Relaxed surfaces of AlBO3 (R-3c)

Miller indices refer to the conventional cell with roughly a = 4.5 Å, c = 13.7 Å. A slab's termination, or an adsorbate's site, needn't be the most stable one. Unless it was free, the lattice is the bulk crystal's, which may come from another functional.

A (10-14) slab (8 Al, 8 B and 24 O atoms), relaxed in r2SCAN+rVV10:
40
Lattice="4.4595 0 0 0 6.8837 0 0 0 23.1921" pbc="T T F"
O 0.788 1.331 6.965
O 3.672 4.773 6.965
B 0.064 2.235 7.631
O 3.12 2.25 7.623
O 1.34 5.691 7.623
B 4.396 5.677 7.631
Al 2.146 0.564 7.859
Al 2.313 4.006 7.859
O 0.723 3.169 8.483
O 3.737 6.61 8.483
O 1.527 0.813 9.579
O 2.932 4.254 9.579
B 2.229 1.718 10.346
O 3.604 1.715 10.297
Al 0.027 3.422 10.28
O 0.856 5.157 10.297
B 2.231 5.16 10.346
Al 4.433 6.864 10.28
O 1.547 2.621 11.119
O 2.913 6.063 11.119
O 0.683 0.268 12.073
O 3.777 3.71 12.073
B 0.001 1.171 12.846
B 4.459 4.612 12.846
O 3.085 1.174 12.895
Al 2.256 2.909 12.912
O 1.374 4.615 12.895
Al 2.203 6.351 12.912
O 0.702 2.076 13.613
O 3.757 5.518 13.613
O 2.952 3.162 14.709
O 1.507 6.604 14.709
Al 0.083 2.325 15.333
Al 4.376 5.767 15.333
O 3.569 0.64 15.569
B 2.166 0.654 15.562
O 0.89 4.081 15.569
B 2.293 4.096 15.562
O 1.442 1.558 16.227
O 3.018 5 16.227
